Relaxed structures: AlAs0.8125Sb0.1875/In0.5625Al0.4375As on InP(001)

Each layer is strained to the substrate's lattice, and an alloy is one quasirandom cell.

A superlattice of the two layers (Al35As44In13Sb4), relaxed in r2SCAN:
96
Lattice="8.3226 0 0 0 8.3226 0 0 0 34.613" pbc="T T T"
Al 8.308 0.013 0.686
Al 8.308 4.151 0.713
Al 4.175 4.175 0.755
Al 4.174 8.31 0.753
As 2.059 0.022 2.071
As 6.264 0.005 2.103
As 2.065 4.14 2.082
As 6.259 4.157 2.115
Al 1.987 6.244 3.408
Al 6.338 6.244 3.444
Al 2.079 2.08 3.493
Al 6.244 2.08 3.501
As 0.003 2.081 4.859
As 4.16 2.08 4.902
As 0.01 6.244 4.874
Sb 4.153 6.246 4.911
Al 0.004 0.011 6.234
Al 0.004 4.153 6.233
Al 4.159 0.101 6.386
Al 4.159 4.064 6.384
As 2.022 0.02 7.679
As 6.302 0.019 7.674
As 2.022 4.146 7.68
As 6.302 4.147 7.676
Al 1.971 6.246 9.041
Al 6.353 6.245 9.04
Al 1.954 2.082 9.06
Al 6.37 2.082 9.059
As 0.002 2.078 10.543
Sb 4.161 2.085 10.514
Sb 4.161 6.245 10.52
As 0.001 6.25 10.543
Al 0.003 0.022 11.941
Al 0.003 4.146 11.918
Al 4.16 0.007 12.105
Al 4.16 4.162 12.108
As 2.041 0.025 13.402
As 6.283 0.031 13.39
As 2.024 4.147 13.385
As 6.3 4.142 13.372
Al 1.977 6.242 14.725
Al 6.347 6.243 14.693
Al 2.069 2.094 14.811
Al 6.256 2.095 14.805
As 8.307 6.257 16.135
As 8.321 2.064 16.156
As 4.164 2.165 16.196
Sb 4.179 6.166 16.177
In 8.303 4.165 17.706
In 4.183 0.075 17.808
Al 4.18 4.075 17.765
In 8.301 8.315 17.762
As 6.16 4.131 19.248
As 2.164 4.225 19.168
As 2.068 8.246 19.339
As 6.255 0.015 19.419
Al 6.244 2.127 20.716
Al 2.097 6.181 20.665
Al 6.224 6.184 20.664
In 2.073 2.13 20.754
As 4.164 6.131 22.043
As 8.319 6.118 22.019
As 4.28 2.175 22.182
As 8.199 2.183 22.194
Al 4.195 4.195 23.575
Al 8.287 4.202 23.582
In 4.198 8.275 23.576
In 8.279 8.265 23.587
As 2.083 4.17 24.882
As 6.237 4.282 25
As 2.09 -0.001 25.095
As 6.224 8.214 25.216
In 6.222 2.146 26.574
In 2.104 2.15 26.573
In 2.103 6.18 26.579
Al 6.223 6.184 26.577
As 8.213 6.208 27.997
As 0.002 2.099 28.117
As 4.276 6.112 28.083
As 4.163 2.201 28.204
Al 4.198 4.199 29.638
In 4.199 8.279 29.589
In 8.278 8.275 29.603
In 8.282 4.195 29.657
As 2.184 4.29 31.059
As 2.083 8.198 31.119
As 6.132 4.169 31.188
As 6.232 8.317 31.248
In 2.113 2.097 32.513
Al 6.213 2.094 32.562
Al 2.1 6.228 32.571
Al 6.221 6.23 32.584
As 0.001 6.226 33.939
As 4.251 2.081 34.047
As 8.237 2.096 33.96
As 4.159 6.243 33.981
